Relaxed point defects in Zn3GaAl5S2Se10 (C2)

Each is one defect in a periodic cell, named by the atoms that it adds and removes. Nearby atoms may have rearranged, and its site needn't be the most stable one. Unless it was free, the lattice is the bulk crystal's, which may come from another functional.

Al in place of one S atom (Al16Ga3S5Se30Zn9, charge +1), relaxed in r2SCAN+rVV10:
63
Lattice="0 -10.7806 0 -5.2048 -5.3903 -10.3903 10.4429 -5.3903 -5.224" pbc="T T T"
Al 1.655 -16.195 -13.797
Se 6.072 -11.951 -13.775
Zn 4.154 -18.587 -13.431
Ga 4.285 -13.46 -13.004
Se 2.452 -12.092 -12.292
Se 2.669 -17.39 -12.032
Al 0.767 -13.49 -11.285
Se 5.144 -14.862 -11.226
Al 6.071 -10.125 -11.165
Se -3.554 -9.458 -11.197
Zn 0.969 -8.159 -11.184
Al 3.609 -10.81 -10.583
Se -0.902 -6.639 -10.451
Se 7.696 -11.977 -10.385
Se -0.824 -12.017 -10.316
Zn 6.313 -8.111 -9.762
S 1.957 -9.568 -9.659
Se 1.76 -14.896 -9.571
Zn -2.654 -13.514 -9.641
Al 6.028 -13.466 -9.458
Al -2.593 -7.995 -9.515
Se 4.413 -6.748 -8.893
Se -4.321 -12.011 -8.721
Se 4.324 -12.05 -8.564
Al -0.019 -5.464 -8.576
Al 8.667 -10.76 -8.492
Se 7.026 -14.898 -7.868
Se -1.693 -9.431 -7.867
Zn 2.724 -8.224 -7.912
Ga 2.567 -13.481 -7.767
Se -1.827 -14.867 -7.699
Se 6.878 -9.459 -7.673
Al 5.235 -5.508 -7.088
Se 0.818 -11.995 -7.016
Se 9.512 -6.599 -6.983
Al -3.44 -10.761 -6.935
Se 1.033 -6.677 -6.886
Se 9.633 -12.074 -6.826
S 3.463 -9.511 -6.095
Zn -0.66 -8.135 -6.067
Se 3.426 -14.948 -6.046
Zn 7.834 -13.488 -6.021
Al -0.911 -13.378 -6.043
Al 7.783 -8.031 -6.041
Se 5.995 -12.03 -5.274
Al 10.404 -15.952 -5.224
Al 1.732 -10.582 -5.222
Se 6.102 -6.619 -5.156
Se -2.406 -11.82 -5.077
Se 8.729 -9.524 -4.386
Zn 4.227 -8.086 -4.439
Se 0.013 -4.089 -4.351
S 8.649 -14.907 -4.327
Al 4.349 -13.474 -4.342
S 0.019 -9.47 -4.327
Se 2.504 -6.621 -3.555
Se 2.624 -12.011 -3.434
Se 5.256 -4.101 -2.659
Se 5.053 -9.512 -2.562
Zn 0.876 -8.15 -2.599
Ga 0.853 -2.633 -2.591
Al 3.471 -5.429 -1.794
S 1.701 -9.519 -0.87

Al in place of one S atom (Al16Ga3S5Se30Zn9, charge +3), loosely relaxed in r2SCAN+rVV10:
63
Lattice="0 -10.7806 0 -5.2048 -5.3903 -10.3903 10.4429 -5.3903 -5.224" pbc="T T T"
Se 6.062 -12.025 -13.856
Al 1.641 -16.179 -13.78
Zn 4.09 -18.566 -13.494
Ga 4.249 -13.509 -13.008
Se -0.107 -14.828 -12.917
Se 2.589 -11.99 -12.227
Se 2.681 -17.368 -12.03
Al 6.391 -10.578 -11.782
Al 0.814 -13.404 -11.267
Se 5.133 -14.897 -11.235
Se -3.559 -9.48 -11.191
Zn 0.999 -8.159 -11.224
Al 3.773 -10.674 -10.535
Se -0.892 -6.653 -10.47
Se 7.788 -12.093 -10.398
Se -0.82 -11.98 -10.305
Zn -2.693 -13.453 -9.732
S 2.072 -9.511 -9.679
Se 1.694 -14.856 -9.527
Al 6.048 -13.535 -9.459
Al -2.51 -8.08 -9.534
Zn 6.232 -7.772 -9.208
Se -4.371 -12.012 -8.786
Se 4.244 -6.604 -8.803
Se 4.419 -12.016 -8.593
Al -0.051 -5.522 -8.566
Al 8.715 -10.766 -8.524
Se 7.033 -14.938 -7.855
Ga 2.581 -13.422 -7.787
Se -1.683 -9.496 -7.845
Zn 2.659 -8.216 -7.816
Se -1.933 -14.874 -7.679
Se 6.855 -9.514 -7.704
Se 0.799 -11.982 -7.015
Al -3.491 -10.796 -6.995
Se 9.496 -6.621 -7.004
Al 5.19 -5.417 -6.991
Se 9.608 -12.079 -6.834
Se 0.988 -6.664 -6.83
S 3.455 -9.527 -6.073
Se 3.388 -14.864 -6.021
Zn 7.789 -13.471 -6.03
Al -0.874 -13.414 -6.025
Zn -0.649 -8.2 -6.047
Al 7.765 -8.026 -6.036
Al 10.366 -15.903 -5.294
Se 5.977 -12.002 -5.259
Al 1.728 -10.598 -5.187
Se -2.517 -11.962 -5.142
Se 6.086 -6.63 -5.142
S 8.618 -14.916 -4.352
Se 8.719 -9.535 -4.406
Zn 4.204 -8.087 -4.422
Al 4.351 -13.442 -4.301
S -0.014 -9.529 -4.302
Se 0.051 -4.091 -4.347
Se 2.482 -6.618 -3.571
Se 2.642 -11.98 -3.387
Se 5.266 -4.115 -2.663
Zn 0.86 -8.153 -2.621
Ga 0.884 -2.62 -2.567
Al 3.467 -5.434 -1.812
S 1.71 -9.53 -0.895

Al in place of one S atom (Al16Ga3S5Se30Zn9, charge -1), loosely relaxed in r2SCAN+rVV10:
63
Lattice="0 -10.7806 0 -5.2048 -5.3903 -10.3903 10.4429 -5.3903 -5.224" pbc="T T T"
Se 3.554 -14.899 -14.737
Al 1.748 -16.283 -13.772
Se 6.079 -11.984 -13.829
Zn 4.533 -19.081 -13.214
Ga 4.301 -13.433 -12.976
Se 0.071 -9.468 -13.022
Se 2.475 -12.08 -12.209
Se 2.798 -17.535 -12.117
Al 5.554 -9.547 -11.428
Al 0.803 -13.521 -11.287
S -3.492 -14.9 -11.245
Se 5.168 -14.872 -11.239
Zn 1.04 -8.106 -11.156
Se 7.698 -11.968 -10.444
Al 3.565 -10.707 -10.444
Se -0.905 -6.647 -10.447
Se -0.807 -12.049 -10.341
Se 1.773 -14.942 -9.566
Zn -2.722 -13.442 -9.609
Zn 6.254 -8.142 -9.631
Al 6.055 -13.441 -9.509
S 1.818 -9.556 -9.549
Al -2.596 -8.028 -9.514
Se -4.386 -11.875 -8.869
Se 4.371 -6.707 -8.807
Al 8.64 -10.777 -8.571
Al -0.045 -5.45 -8.57
Se 4.321 -12.091 -8.546
Se 7.002 -14.892 -7.904
Zn 2.656 -8.182 -7.872
Ga 2.591 -13.527 -7.75
Se -1.679 -9.426 -7.844
Se -1.827 -14.836 -7.727
Se 6.915 -9.466 -7.623
Se 0.834 -12.017 -7.014
Al -3.448 -10.807 -7.019
Se 9.53 -6.619 -7.016
Al 5.24 -5.485 -7.036
Se 0.958 -6.666 -6.849
Zn 7.861 -13.467 -6.092
Al -0.932 -13.373 -6.065
S 3.456 -9.506 -6.098
Se 3.426 -14.962 -5.977
Zn -0.811 -8.057 -5.965
Al 7.83 -8.042 -6.016
Se 6.012 -12.029 -5.276
Al 10.392 -15.952 -5.246
Al 1.725 -10.579 -5.235
Se -2.432 -11.828 -5.115
Se 6.128 -6.64 -5.134
S 8.615 -14.904 -4.491
Zn 4.276 -8.134 -4.425
Se 0.008 -4.087 -4.386
Al 4.382 -13.466 -4.325
S 0.032 -9.469 -4.323
Se 2.547 -6.665 -3.547
Se 2.632 -12.006 -3.45
Se 5.127 -9.57 -2.564
Zn 0.883 -8.166 -2.586
Ga 0.864 -2.647 -2.622
Al 3.507 -5.439 -1.804
Se -0.801 -6.651 -1.662
Se 1.675 -4.082 -0.849

Al in place of one S atom (Al16Ga3S5Se30Zn9, charge -3), loosely relaxed in r2SCAN+rVV10:
63
Lattice="0 -10.7806 0 -5.2048 -5.3903 -10.3903 10.4429 -5.3903 -5.224" pbc="T T T"
Se 3.607 -14.902 -14.716
Se 6.084 -11.984 -13.861
Al 1.794 -16.292 -13.771
Zn 4.602 -19.204 -13.151
Ga 4.286 -13.397 -12.953
Se 0.125 -9.432 -12.956
Se 2.858 -17.62 -12.175
Se 2.46 -12.046 -12.219
Al 0.799 -13.586 -11.4
Se 5.195 -14.838 -11.252
Al 5.494 -9.734 -11.311
Zn 1.072 -8.081 -11.109
Se -0.762 -12.084 -10.372
Se 7.594 -11.925 -10.44
Se -0.895 -6.647 -10.432
Al 3.562 -10.924 -10.244
Se 1.81 -15.154 -10.013
Zn 6.16 -8.129 -9.66
Zn -2.686 -13.447 -9.615
Al -2.596 -8.012 -9.553
S 1.889 -9.528 -9.532
Al 5.91 -13.386 -9.423
Se -4.381 -11.937 -8.842
Se 4.387 -6.636 -8.745
Al 0.087 -16.085 -8.637
Al 8.639 -10.727 -8.628
Se 4.001 -12.438 -8.426
Se 7.066 -14.862 -7.95
Se -1.718 -9.398 -7.865
Se -1.779 -14.799 -7.76
Zn 2.676 -8.151 -7.847
Se 6.927 -9.448 -7.638
Ga 1.88 -14.088 -7.508
Al 5.335 -16.213 -6.986
Se 0.732 -11.692 -7.037
Al -3.452 -10.801 -7.015
Se 0.943 -6.658 -6.894
Al -0.82 -13.262 -6.17
Zn 7.889 -13.448 -6.128
S 3.457 -9.469 -6.089
Al 7.89 -8.078 -6.022
Zn -0.843 -8.016 -5.991
Se 3.64 -15.043 -5.809
Se 6.065 -12.009 -5.286
Al 1.677 -10.499 -5.246
Se -2.48 -11.887 -5.14
Se 6.241 -6.651 -5.129
S 8.672 -14.889 -4.539
Zn 4.321 -8.075 -4.495
Se 0.02 -4.05 -4.447
Al 4.464 -13.461 -4.311
S 0.015 -9.364 -4.28
Se 2.648 -12 -3.494
Se 2.583 -6.658 -3.532
Se 5.115 -9.571 -2.714
Ga 0.912 -2.661 -2.675
Zn 0.901 -8.101 -2.553
Al 3.562 -5.432 -1.806
Se -0.871 -1.253 -1.821
Se -0.802 -6.577 -1.688
S 1.736 -9.497 -0.876
Se 1.705 -4.094 -0.882
Al -0.018 -10.575 -0.061

Al in place of one S atom (Al16Ga3S5Se30Zn9, charge +2, atomic moments summing to 0.4 μB), loosely relaxed in r2SCAN+rVV10:
63
Lattice="0 -10.7806 0 -5.2048 -5.3903 -10.3903 10.4429 -5.3903 -5.224" pbc="T T T"
Al 1.65 -16.181 -13.796
Se 6.071 -11.941 -13.754
Zn 4.109 -18.582 -13.456
Ga 4.278 -13.466 -13.008
Se 2.517 -12.034 -12.254
Se 2.661 -17.376 -12.03
Al 6.29 -10.216 -11.39
Al 0.787 -13.444 -11.276
Se 5.134 -14.873 -11.229
Se -3.56 -9.452 -11.182
Zn 0.955 -8.142 -11.209
Al 3.65 -10.737 -10.53
Se 7.751 -12.026 -10.392
Se -0.915 -6.631 -10.448
Se -0.828 -11.999 -10.307
Zn -2.68 -13.485 -9.678
S 1.98 -9.527 -9.666
Se 1.726 -14.883 -9.556
Zn 6.213 -8.134 -9.643
Al 6.043 -13.49 -9.467
Al -2.575 -8.012 -9.498
Se 4.363 -6.739 -8.888
Se -4.354 -12.018 -8.738
Se 4.372 -12.026 -8.575
Al -0.042 -5.484 -8.562
Al 8.708 -10.78 -8.498
Se 7.038 -14.916 -7.882
Zn 2.693 -8.212 -7.865
Ga 2.573 -13.458 -7.786
Se -1.696 -9.459 -7.848
Se -1.881 -14.853 -7.675
Se 6.882 -9.502 -7.697
Al 5.234 -5.497 -7.086
Se 0.819 -11.981 -7.019
Al -3.467 -10.785 -6.95
Se 9.512 -6.598 -6.991
Se 1.016 -6.663 -6.857
Se 9.639 -12.083 -6.816
Se 3.43 -14.92 -6.066
S 3.458 -9.514 -6.085
Zn -0.642 -8.169 -6.059
Al 7.774 -8.02 -6.06
Zn 7.821 -13.486 -6.034
Al -0.876 -13.383 -6.029
Se 5.994 -12.021 -5.272
Al 10.39 -15.937 -5.233
Al 1.735 -10.589 -5.203
Se 6.095 -6.622 -5.164
Se -2.492 -11.931 -5.095
Se 8.722 -9.512 -4.4
Zn 4.214 -8.079 -4.433
S 8.627 -14.913 -4.34
Al 4.357 -13.471 -4.339
S 0.001 -9.506 -4.314
Se 0.039 -4.086 -4.342
Se 2.492 -6.618 -3.557
Se 2.644 -12.005 -3.421
Se 5.252 -4.109 -2.66
Zn 0.876 -8.162 -2.601
Ga 0.872 -2.619 -2.575
Se 5.077 -9.468 -2.549
Al 3.46 -5.426 -1.793
S 1.705 -9.533 -0.872

Al in place of one S atom (Al16Ga3S5Se30Zn9, charge -2, atomic moments summing to 0.4 μB), loosely relaxed in r2SCAN+rVV10:
63
Lattice="0 -10.7806 0 -5.2048 -5.3903 -10.3903 10.4429 -5.3903 -5.224" pbc="T T T"
Se 3.591 -14.921 -14.762
Al 1.784 -16.29 -13.779
Se 6.056 -11.961 -13.82
Zn 4.607 -19.043 -13.035
Ga 4.266 -13.437 -12.973
Se 0.116 -9.447 -12.984
Se 2.451 -12.069 -12.228
Se 2.83 -17.557 -12.104
Al 0.783 -13.582 -11.358
Al 5.592 -9.943 -11.3
Se 5.202 -14.843 -11.246
Zn 1.05 -8.114 -11.134
Se -0.92 -6.659 -10.488
Se -0.782 -12.065 -10.368
Se 7.578 -11.9 -10.448
Al 3.541 -10.999 -10.253
Se 1.783 -15.095 -9.885
Zn 6.165 -8.035 -9.765
Zn -2.68 -13.465 -9.629
S 1.928 -9.536 -9.569
Al -2.611 -7.989 -9.545
Al 5.921 -13.389 -9.401
Se -4.368 -11.948 -8.812
Se 4.389 -6.647 -8.791
Al 0.021 -16.156 -8.676
Al 8.648 -10.726 -8.62
Se 4.024 -12.43 -8.405
Se 7.109 -14.86 -7.934
Se -1.713 -9.376 -7.878
Zn 2.694 -8.174 -7.858
Se -1.791 -14.824 -7.774
Se 6.883 -9.43 -7.741
Ga 1.807 -14.086 -7.411
Se 0.733 -11.604 -7.081
Al 5.36 -16.222 -7.023
Al -3.425 -10.78 -7.006
Se 0.963 -6.649 -6.923
Al -0.695 -13.312 -6.237
Zn 7.895 -13.47 -6.05
S 3.473 -9.453 -6.076
Al 7.854 -8.087 -6.069
Zn -0.796 -8.022 -6.019
Se 3.646 -15.069 -5.854
Al 10.412 -15.956 -5.265
Se 6.058 -12.013 -5.286
Al 1.678 -10.479 -5.256
Se -2.43 -11.953 -5.195
Se 6.246 -6.644 -5.146
Zn 4.321 -8.059 -4.47
S 8.725 -14.854 -4.395
Se 0.036 -4.057 -4.419
Al 4.443 -13.475 -4.338
S 0.002 -9.357 -4.287
Se 2.644 -12.003 -3.52
Se 2.57 -6.651 -3.528
Se 5.123 -9.568 -2.684
Ga 0.907 -2.642 -2.663
Zn 0.89 -8.1 -2.556
Al 3.539 -5.416 -1.803
Se -0.886 -1.241 -1.808
Se -0.822 -6.59 -1.674
S 1.721 -9.505 -0.88
Se 1.684 -4.074 -0.861

Al in place of one Se atom (Al16Ga3S6Se29Zn9, charge +1), relaxed in r2SCAN+rVV10:
63
Lattice="0 -10.7806 0 -5.2048 -5.3903 -10.3903 10.4429 -5.3903 -5.224" pbc="T T T"
Al 5.161 -21.345 -15.569
Se 3.525 -14.871 -14.715
S 3.447 -20.256 -14.632
Se 5.893 -17.359 -13.931
Se 6.041 -11.998 -13.772
Al 1.649 -16.075 -13.704
Ga 4.201 -13.343 -12.97
Se 0.116 -9.503 -13.004
Zn 4.387 -18.951 -12.936
Se 2.568 -17.25 -11.795
Se 2.385 -12.28 -11.826
Se 5.224 -14.768 -11.173
S 5.106 -9.535 -11.239
Zn 0.767 -8.138 -11.062
Al 0.539 -13.913 -10.927
Se -1.126 -6.669 -10.588
Se -0.905 -12.068 -10.325
Al 3.424 -10.664 -10.281
Al 3.147 -15.668 -9.874
Zn 6.142 -8.164 -9.708
Zn -2.824 -13.433 -9.619
S 1.707 -9.499 -9.473
Al -2.704 -8.077 -9.533
Al 6.221 -13.307 -9.429
Al -0.087 -15.945 -9.027
Se 4.379 -6.647 -8.661
Al 8.725 -10.792 -8.62
Se 4.496 -11.936 -8.482
Ga 2.908 -13.788 -8.053
Se -1.727 -9.451 -7.869
Se -1.883 -14.873 -7.82
Se 7.117 -14.843 -7.848
Se 6.909 -9.471 -7.757
Zn 2.487 -8.122 -7.792
Se 1.02 -12.252 -7.178
Se 0.914 -6.385 -7.182
Al -3.429 -10.861 -6.988
Se 9.524 -6.596 -6.998
Al 5.347 -16.106 -6.879
Al -0.823 -13.483 -6.213
S 3.47 -9.461 -6.183
Al 7.821 -8.051 -6.089
Zn -0.704 -7.958 -6.136
Se 3.514 -14.892 -5.934
Zn 7.949 -13.449 -5.94
Al 1.758 -10.663 -5.404
Se -2.604 -6.577 -5.282
Se -2.478 -12.06 -5.175
Se 6.101 -12.014 -5.125
Se 6.174 -6.666 -5.113
S 0.067 -9.47 -4.547
Zn 4.208 -8.072 -4.482
Se 0.071 -4.085 -4.413
Al 4.399 -13.425 -4.246
Se 2.492 -6.634 -3.615
Se 2.604 -11.967 -3.496
Zn 0.854 -8.214 -2.696
Se 4.988 -9.478 -2.595
Ga 0.865 -2.636 -2.639
Al 3.489 -5.475 -1.834
Se -0.776 -6.666 -1.669
S 1.623 -9.488 -0.874
Se 1.624 -4.129 -0.878

Al in place of one Se atom (Al16Ga3S6Se29Zn9, charge +3), loosely relaxed in r2SCAN+rVV10:
63
Lattice="0 -10.7806 0 -5.2048 -5.3903 -10.3903 10.4429 -5.3903 -5.224" pbc="T T T"
Se 6.021 -17.476 -14.044
Al 1.719 -16.245 -13.83
Zn 4.343 -18.964 -13.06
Ga 4.343 -13.464 -13.076
Se 2.545 -12.058 -12.274
Se 2.702 -17.438 -12.078
S 5.208 -9.539 -11.351
Se 5.152 -14.903 -11.295
Al 0.818 -13.481 -11.327
Se -3.488 -9.455 -11.21
Zn 1.013 -8.088 -11.151
Se -0.89 -12.057 -10.489
Se 7.743 -12.018 -10.526
Al 3.485 -10.658 -10.527
Se 7.835 -17.373 -10.358
Se -0.7 -6.65 -10.108
Zn -2.694 -13.544 -9.658
Zn 5.995 -8.124 -9.72
Se 1.807 -14.883 -9.565
Al 6.069 -13.48 -9.578
S 1.761 -9.616 -9.566
Al -2.528 -8.011 -9.455
Se 4.2 -6.649 -8.84
Se 4.416 -11.968 -8.663
Al 8.587 -10.902 -8.578
Se -4.313 -6.619 -8.616
Al 0.168 -5.39 -8.226
Zn 3.029 -8.537 -8.028
Se 7.007 -14.869 -7.899
Ga 2.588 -13.333 -7.935
Se -1.645 -9.566 -7.874
Se 6.863 -9.472 -7.8
Se -1.787 -14.883 -7.722
Al -3.504 -10.876 -7.059
Se 9.508 -6.606 -7.067
Al 5.294 -5.522 -7.103
Se 0.801 -11.98 -7.038
Se 3.478 -14.813 -6.123
Al -0.984 -13.358 -6.142
S 3.469 -9.545 -6.069
Al 7.812 -8.078 -6.122
Zn 7.886 -13.518 -5.972
Zn -1.233 -8.453 -5.794
Al 1.486 -5.524 -5.728
Se 6.012 -12.029 -5.331
Al 10.426 -15.996 -5.246
Al 1.725 -10.637 -5.24
Se 6.145 -6.636 -5.189
Zn 4.378 -8.159 -4.473
S 8.691 -14.941 -4.362
Se 8.745 -9.535 -4.442
Se -0.035 -4.048 -4.365
Al 4.406 -13.388 -4.271
S 0.039 -9.527 -4.315
Se 2.466 -6.687 -3.728
Se 2.651 -11.98 -3.407
Se 5.298 -4.081 -2.674
Se 5.11 -9.539 -2.577
Zn 0.769 -8.224 -2.539
Ga 0.906 -2.591 -2.53
Al 3.469 -5.36 -1.905
Se -0.809 -6.653 -1.624
S 1.736 -9.57 -0.924

Al in place of one Se atom (Al16Ga3S6Se29Zn9, charge +5), relaxed in r2SCAN+rVV10:
63
Lattice="0 -10.7806 0 -5.2048 -5.3903 -10.3903 10.4429 -5.3903 -5.224" pbc="T T T"
Al 5.211 -21.397 -15.598
Se 5.984 -17.436 -14.042
Al 1.754 -16.241 -13.834
Se 6.121 -12.004 -13.802
Zn 4.348 -18.974 -13.052
Ga 4.352 -13.477 -13.058
Se 2.586 -11.99 -12.333
Se 2.725 -17.427 -12.071
Al -1.656 -10.711 -12.1
Al 0.875 -13.393 -11.439
S 5.232 -9.55 -11.354
Se 5.138 -14.934 -11.286
Se -3.561 -9.525 -11.177
Zn 1.091 -8.143 -11.221
Se 7.712 -12.044 -10.52
Al 3.496 -10.646 -10.528
Se -0.889 -6.786 -10.494
Se -0.822 -12.092 -10.377
Se 1.836 -14.898 -9.699
Zn -2.78 -13.49 -9.663
Zn 5.996 -8.136 -9.729
Al 6.037 -13.505 -9.577
S 1.756 -9.615 -9.574
Al -2.623 -8.05 -9.45
Al -0.3 -15.777 -9.179
Se 4.2 -6.653 -8.864
Se 4.37 -12.008 -8.657
Al 8.522 -11.004 -8.54
Ga 2.491 -13.318 -7.991
Zn 3.038 -8.54 -8.047
Se 7.012 -14.874 -7.897
Se -1.638 -9.541 -7.874
Se 6.876 -9.476 -7.811
Se -1.881 -14.955 -7.718
Se 0.777 -11.941 -7.075
Al -3.492 -10.871 -7.058
Se 9.501 -6.598 -7.051
Al 5.374 -5.618 -7.143
Se 9.626 -12.052 -6.802
Se 3.532 -14.798 -6.163
Al -0.959 -13.351 -6.231
S 3.458 -9.538 -6.084
Al 7.836 -8.11 -6.114
Zn 7.875 -13.541 -5.952
Zn -1.297 -8.507 -5.742
Se 6.023 -12.017 -5.33
Se -2.579 -12.032 -5.158
Al 1.728 -10.628 -5.237
Se 6.191 -6.638 -5.18
Al 1.94 -5.099 -4.802
Zn 4.496 -8.228 -4.537
Se 8.783 -9.542 -4.432
S 8.681 -14.945 -4.343
S 0.036 -9.55 -4.3
Se -0.097 -4.011 -4.328
Al 4.46 -13.36 -4.228
Se 2.655 -11.984 -3.428
Se 2.607 -6.824 -3.443
Se 5.336 -4.142 -2.702
Se 5.129 -9.535 -2.581
Zn 0.643 -8.322 -2.461
Ga 0.931 -2.536 -2.431
S 1.74 -9.591 -0.893

Al in place of one Se atom (Al16Ga3S6Se29Zn9, charge -1), loosely relaxed in r2SCAN+rVV10:
63
Lattice="0 -10.7806 0 -5.2048 -5.3903 -10.3903 10.4429 -5.3903 -5.224" pbc="T T T"
Se 3.542 -14.852 -14.755
S 3.529 -20.237 -14.715
Al 1.678 -16.145 -13.797
Zn 4.375 -18.88 -12.982
Ga 4.333 -13.341 -13.003
Se 0.116 -9.498 -13.005
Se 2.593 -11.871 -12.278
Al -1.633 -10.91 -12.173
Se 2.612 -17.325 -11.958
Al 1.064 -13.597 -11.339
S 5.195 -9.429 -11.269
S -3.477 -14.879 -11.247
Se 5.179 -14.807 -11.238
Se -3.509 -9.566 -11.227
Zn 0.866 -8.102 -11.121
Se 7.801 -12.017 -10.49
Al -5.191 -15.955 -10.363
Se -0.678 -12.137 -10.368
Al 3.503 -10.587 -10.391
Se -1.015 -6.698 -10.443
Al 2.126 -15.414 -9.869
Zn -2.578 -13.518 -9.585
Zn 5.967 -8.006 -9.632
Al 6.107 -13.34 -9.502
S 1.776 -9.484 -9.522
Al -2.609 -8.12 -9.504
Se -4.39 -12.051 -8.766
Se 4.15 -6.528 -8.752
Se 4.426 -11.921 -8.588
Al 8.67 -10.796 -8.628
Se -4.283 -6.605 -8.589
Al 0.152 -5.592 -8.616
Ga 2.667 -13.714 -8.048
Se 7.011 -14.851 -7.887
Se -1.66 -14.926 -7.775
Se -1.678 -9.528 -7.837
Se 6.89 -9.424 -7.772
Zn 2.53 -8.185 -7.747
Al 5.208 -16.125 -6.975
Se 0.925 -12.086 -7.028
Al -3.465 -10.837 -6.999
Se 0.893 -6.757 -6.702
Al -0.848 -13.426 -6.137
S 3.473 -9.548 -6.115
Al 7.814 -8.026 -6.098
Zn 7.916 -13.482 -6.008
Se 3.481 -14.852 -5.929
Zn -0.821 -8.206 -5.897
Se -2.553 -12.036 -5.153
Se 6.066 -12.032 -5.239
Al 1.756 -10.675 -5.245
Se 6.132 -6.63 -5.194
Zn 4.227 -8.087 -4.502
Se 0.042 -4.07 -4.365
Al 4.417 -13.447 -4.269
S 0.051 -9.605 -4.279
Se 2.533 -6.64 -3.559
Se 2.677 -12 -3.377
Se 5.093 -9.435 -2.662
Zn 0.89 -8.179 -2.609
Ga 0.911 -2.671 -2.585
Se -0.875 -1.221 -1.759
Se -0.81 -6.648 -1.668

Al in place of one Se atom (Al16Ga3S6Se29Zn9, charge -3), loosely relaxed in r2SCAN+rVV10:
63
Lattice="0 -10.7806 0 -5.2048 -5.3903 -10.3903 10.4429 -5.3903 -5.224" pbc="T T T"
S 3.521 -20.273 -14.744
Se 3.523 -14.841 -14.739
Al 1.661 -16.142 -13.77
Zn 4.439 -18.958 -13.031
Ga 4.292 -13.329 -12.972
Se 0.073 -9.481 -13.004
Se -0.045 -14.797 -12.922
Se 2.534 -11.946 -12.2
Se 2.663 -17.492 -12.079
Se 5.267 -14.82 -11.28
S 5.234 -9.492 -11.309
S -3.478 -14.871 -11.219
Se -3.515 -9.501 -11.217
Zn 0.833 -8.113 -11.095
Al 1.071 -13.755 -10.897
Se 7.805 -12.028 -10.452
Se 7.866 -17.413 -10.365
Al -5.192 -15.973 -10.378
Se -0.766 -12.069 -10.365
Al 3.528 -10.631 -10.405
Se -0.943 -6.611 -10.405
Al 2.62 -15.732 -10.078
Zn 6.036 -8.114 -9.653
Zn -2.564 -13.489 -9.545
Al 6.056 -13.323 -9.479
S 1.816 -9.484 -9.533
Al -2.549 -8.047 -9.512
Se -4.383 -12.032 -8.763
Al 0.355 -15.953 -8.747
Se 4.284 -6.706 -8.721
Se 4.349 -11.971 -8.615
Al 8.693 -10.814 -8.603
Se -4.301 -6.609 -8.598
Ga 2.242 -13.903 -8.539
Se 6.975 -14.853 -7.883
Se -1.626 -9.486 -7.865
Se -1.707 -14.901 -7.725
Se 6.909 -9.475 -7.741
Zn 2.514 -8.189 -7.72
Al 5.141 -16.102 -6.962
Se 0.848 -11.993 -6.951
Al -3.398 -10.811 -7.027
Se 9.534 -6.604 -6.994
Se 0.893 -6.651 -6.847
Al -0.858 -13.372 -6.132
Al 7.788 -8.024 -6.084
Se 3.432 -14.79 -6.016
Zn 7.883 -13.489 -6.015
S 3.424 -9.527 -6.037
Zn -0.755 -8.114 -5.946
Se 6.048 -12.032 -5.216
Al 1.679 -10.645 -5.199
Se 6.103 -6.634 -5.188
Zn 4.235 -8.119 -4.392
Se 0.026 -4.067 -4.363
Al 4.361 -13.482 -4.317
S 0.017 -9.496 -4.243
Se 2.513 -6.619 -3.566
Se 2.657 -11.989 -3.368
Zn 0.905 -8.145 -2.564
Ga 0.89 -2.655 -2.597
Al 3.523 -5.492 -1.778
Se -0.809 -6.643 -1.616

Al in place of one Se atom (Al16Ga3S6Se29Zn9, charge +2, atomic moments summing to 0.4 μB), relaxed in r2SCAN+rVV10:
63
Lattice="0 -10.7806 0 -5.2048 -5.3903 -10.3903 10.4429 -5.3903 -5.224" pbc="T T T"
S 3.523 -20.311 -14.746
Al 1.701 -16.251 -13.841
Zn 4.387 -18.933 -13.058
Ga 4.362 -13.475 -13.068
Se 2.574 -12.033 -12.298
Se 2.704 -17.439 -12.097
Al 0.834 -13.444 -11.355
Se 5.177 -14.909 -11.286
S 5.215 -9.531 -11.349
Se -3.478 -9.467 -11.189
Zn 1.007 -8.096 -11.188
Se -0.868 -12.041 -10.47
Se 7.727 -12.014 -10.484
Al 3.499 -10.66 -10.519
Se 7.86 -17.391 -10.342
Se -0.71 -6.631 -10.196
Zn -2.698 -13.513 -9.659
Zn 5.998 -8.114 -9.718
Se 1.831 -14.843 -9.627
Al 6.097 -13.487 -9.565
S 1.76 -9.614 -9.585
Al -2.484 -8.014 -9.443
Se -4.367 -12.018 -8.773
Se 4.19 -6.66 -8.833
Se 4.411 -11.989 -8.658
Al 8.554 -10.89 -8.564
Se -4.3 -6.632 -8.62
Al 0.167 -5.336 -8.338
Zn 2.997 -8.537 -8.018
Se 6.987 -14.901 -7.878
Ga 2.599 -13.38 -7.895
Se -1.806 -14.882 -7.754
Se 6.832 -9.458 -7.772
Se -1.568 -9.418 -7.769
Se 9.517 -6.627 -7.057
Al 5.223 -5.493 -7.074
Se 0.805 -12.006 -7.024
Al -3.399 -10.795 -7.021
Se 3.363 -14.911 -6.1
Al -0.981 -13.393 -6.144
S 3.419 -9.542 -6.051
Al 7.794 -8.066 -6.111
Zn 7.886 -13.528 -5.982
Zn -0.732 -7.998 -5.838
Al 1.098 -5.927 -5.785
Se 5.996 -12.055 -5.331
Al 1.678 -10.64 -5.203
Se 6.121 -6.632 -5.186
Zn 4.336 -8.141 -4.463
Se 8.733 -9.533 -4.438
Se -0.062 -4.102 -4.381
Al 4.368 -13.457 -4.339
S -0.027 -9.56 -4.297
Se 2.456 -6.702 -3.688
Se 2.644 -12.026 -3.419
Se 5.281 -4.096 -2.695
Se 5.111 -9.523 -2.585
Zn 0.78 -8.249 -2.561
Ga 0.901 -2.64 -2.54
Al 3.465 -5.382 -1.898
Se -0.817 -6.667 -1.629
S 1.744 -9.561 -0.91
Al 0.001 -10.615 -0.02
